Relaxed point defects in Na2SnS2 (Pnma)

Each is one defect in a periodic cell, named by the atoms that it adds and removes. Nearby atoms may have rearranged, and its site needn't be the most stable one. Unless it was free, the lattice is the bulk crystal's, which may come from another functional.

One interstitial H atom (HNa32S32Sn16, charge +1), relaxed in r2SCAN+rVV10:
81
Lattice="8.545 -7.5002 0 8.545 7.5002 0 0 0 14.9237" pbc="T T T"
S 6.943 -4.688 0.908
S 6.904 -0.92 0.872
S 15.489 -0.933 0.908
S 6.903 2.798 0.871
Na 9.788 -4.665 1.293
Na 1.243 -0.958 1.293
Na 9.748 -0.932 1.284
Sn 5.176 0.938 1.29
Na 9.748 2.808 1.284
Sn 5.24 -2.839 1.541
Sn 13.785 -2.781 1.541
Sn 13.782 0.939 1.542
S 1.803 0.938 3.349
S 9.775 0.937 3.447
S 9.762 -2.789 3.482
Na 7.629 -0.991 3.55
Na 7.628 2.865 3.549
S 9.761 4.662 3.482
Na 7.644 -4.687 3.596
Na 7.644 6.563 3.596
Na 11.885 -4.348 3.942
Na 3.339 -1.277 3.94
Na 11.88 -0.894 3.921
Na 11.879 2.769 3.92
H 4.119 0.937 4.008
S 5.491 0.937 4.028
S 14.159 0.937 4.039
S 5.614 -2.823 4.055
S 5.615 4.698 4.055
Sn 1.077 0.94 5.785
Sn 9.453 -2.801 6.005
Sn 9.461 0.94 5.965
Sn 9.453 4.681 6.005
Na 5.469 -4.697 6.214
Na 14.014 -0.926 6.214
Na 5.474 -1.006 6.274
Na 5.475 2.882 6.274
S 11.2 -4.671 6.597
S 2.655 -0.95 6.596
S 11.164 -0.924 6.594
S 11.164 2.803 6.594
S 5.903 0.939 8.346
S 14.467 0.938 8.334
S 5.91 -2.824 8.368
S 5.91 4.702 8.368
Na 11.629 -2.797 8.773
Na 3.067 0.939 8.761
Na 11.629 0.939 8.761
Na 11.628 4.679 8.773
Sn 7.612 -4.69 9.011
Sn 7.598 -0.939 9.024
Sn 7.598 2.816 9.022
Sn 7.612 6.567 9.012
S 11.494 -4.683 10.909
S 2.951 -0.936 10.91
S 11.497 -0.933 10.904
S 11.497 2.814 10.903
Na 5.175 -2.814 11.042
Na 13.72 -2.809 11.042
Na 5.174 0.939 11.029
Na 13.724 0.939 11.012
Na 9.447 -6.562 11.378
Na 9.45 -2.81 11.379
Na 9.466 0.941 11.366
Na 9.451 4.687 11.379
S 7.227 -4.687 11.499
S 7.223 -0.937 11.511
S 15.772 -0.933 11.5
S 7.223 2.818 11.51
Sn 3.311 -0.921 13.394
Sn 11.89 -0.942 13.39
Sn 3.311 2.798 13.392
Sn 11.89 2.819 13.39
Na 7.368 -2.83 13.633
Na 7.432 0.938 13.592
Na 15.887 0.938 13.63
Na 7.37 4.709 13.632
S 10.192 -2.81 14.067
S 1.614 0.939 14.063
S 10.214 0.939 14.066
S 10.193 4.687 14.068

One interstitial H atom (HNa32S32Sn16, charge -1), loosely relaxed in r2SCAN+rVV10:
81
Lattice="8.545 -7.5002 0 8.545 7.5002 0 0 0 14.9237" pbc="T T T"
S 7.024 -4.615 0.8
S 7.02 -0.939 0.848
S 7.023 2.736 0.805
S 15.285 -0.942 0.859
Na 1.101 -0.938 1.249
Na 9.761 -4.65 1.268
Na 9.921 -0.938 1.316
Na 9.759 2.775 1.27
Sn 5.337 -2.838 1.46
Sn 5.335 0.956 1.459
Sn 13.532 -2.748 1.559
Sn 13.524 0.858 1.554
H 12.505 -0.94 1.792
S 1.328 0.922 3.4
S 9.87 4.696 3.401
Na 7.614 -4.729 3.468
S 9.885 -2.834 3.459
Na 7.678 -0.941 3.509
S 9.884 0.956 3.461
Na 7.612 2.849 3.478
Na 7.573 6.56 3.507
Na 3.424 -0.947 3.811
Na 11.906 -0.939 3.947
Na 3.411 2.771 3.866
Na 11.956 2.852 3.866
S 5.645 -2.818 4.008
S 5.641 0.933 4.007
S 14.104 0.916 4.032
S 5.561 4.703 4.037
Sn 9.503 -6.573 5.889
Sn 9.483 -2.832 5.934
Sn 9.485 0.955 5.936
Sn 9.502 4.695 5.891
Na 5.498 -4.687 6.13
Na 5.493 -0.941 6.124
Na 5.494 2.805 6.133
Na 14.005 -0.939 6.167
S 2.661 -0.939 6.536
S 11.202 -4.706 6.56
S 11.176 -0.939 6.608
S 11.205 2.829 6.561
S 5.908 -2.81 8.331
S 5.909 0.931 8.331
S 14.468 0.94 8.328
S 5.923 4.682 8.329
Na 11.634 -2.828 8.719
Na 3.074 0.928 8.729
Na 11.635 0.952 8.719
Na 11.62 4.693 8.731
Sn 7.618 -4.677 8.972
Sn 7.61 -0.94 8.977
Sn 7.618 2.799 8.973
Sn 7.611 6.561 8.997
S 11.487 -4.691 10.862
S 2.941 -0.936 10.887
S 11.51 -0.935 10.85
S 11.49 2.818 10.866
Na 5.175 -2.811 11.02
Na 13.72 -2.819 11.001
Na 5.174 0.938 11.019
Na 13.723 0.946 11
Na 9.436 -6.562 11.376
Na 9.475 -2.807 11.359
Na 9.475 0.936 11.358
Na 9.437 4.687 11.377
S 7.23 -4.684 11.464
S 7.233 -0.936 11.475
S 15.751 -0.937 11.493
S 7.228 2.811 11.465
Sn 11.927 -0.935 13.345
Sn 3.334 -0.938 13.404
Sn 3.362 2.784 13.373
Sn 11.906 2.843 13.378
Na 7.43 -2.809 13.642
Na 7.428 0.932 13.643
Na 15.835 0.97 13.696
Na 7.291 4.65 13.695
S 10.263 -2.804 14.019
S 1.633 0.937 14.039
S 10.26 0.931 14.019
S 10.176 4.691 14.04

One interstitial H atom (HNa32S32Sn16, atomic moments summing to 0.5 μB), loosely relaxed in r2SCAN+rVV10:
81
Lattice="8.545 -7.5002 0 8.545 7.5002 0 0 0 14.9237" pbc="T T T"
Sn 5.049 0.933 0.683
S 6.875 -0.93 0.842
S 6.875 2.802 0.841
S 6.9 -4.694 0.893
S 15.442 -0.931 0.894
Na 9.733 -4.683 1.293
Na 1.187 -0.938 1.295
Na 9.719 -0.928 1.296
Na 9.722 2.808 1.299
Sn 5.204 -2.802 1.533
Sn 13.751 -2.826 1.531
Sn 13.771 0.938 1.578
H 5.299 0.933 3.269
S 9.844 -2.814 3.447
S 1.361 0.938 3.439
S 9.867 0.937 3.446
S 9.844 4.686 3.448
Na 7.635 -4.68 3.561
Na 7.613 -0.922 3.56
Na 7.608 2.791 3.558
Na 7.634 6.552 3.562
Na 3.369 -0.932 3.933
Na 11.908 -0.942 3.92
Na 3.369 2.803 3.934
Na 11.909 2.815 3.919
S 5.558 -2.789 4.026
S 5.557 4.66 4.025
S 14.167 0.936 4.075
S 5.747 0.934 4.548
Sn 9.484 -6.559 5.926
Sn 9.473 -2.787 5.939
Sn 9.502 0.943 5.949
Sn 9.474 4.669 5.941
Na 5.471 -4.689 6.213
Na 14.016 -0.936 6.213
Na 5.394 -1.083 6.324
Na 5.395 2.955 6.323
S 11.135 -4.672 6.618
S 2.591 -0.945 6.619
S 11.187 -0.942 6.603
S 11.19 2.826 6.606
S 5.887 -2.834 8.399
S 5.892 0.94 8.385
S 14.448 0.937 8.37
S 5.891 4.711 8.397
Na 11.598 -2.796 8.768
Na 3.068 0.938 8.758
Na 11.622 0.939 8.762
Na 11.588 4.685 8.78
Sn 7.582 -4.691 9.044
Sn 7.577 -0.938 9.029
Sn 7.58 2.816 9.029
Sn 7.584 6.569 9.047
S 11.501 -4.691 10.919
S 2.959 -0.926 10.931
S 11.488 -0.936 10.904
S 11.49 2.822 10.908
Na 5.173 -2.814 11.064
Na 13.718 -2.807 11.063
Na 5.181 0.94 11.072
Na 13.722 0.939 11.05
Na 9.453 -6.562 11.404
Na 9.445 -2.81 11.397
Na 9.473 0.946 11.366
Na 9.444 4.688 11.411
S 7.222 -4.692 11.534
S 7.23 -0.942 11.517
S 15.767 -0.929 11.536
S 7.229 2.824 11.518
Sn 3.308 -0.957 13.419
Sn 11.854 -0.96 13.402
Sn 3.309 2.836 13.407
Sn 11.855 2.841 13.405
Na 7.482 0.94 13.583
Na 7.345 -2.812 13.675
Na 15.9 0.939 13.68
Na 7.341 4.69 13.677
S 10.136 -2.788 14.08
S 1.64 0.942 14.075
S 10.216 0.941 14.072
S 10.134 4.669 14.089
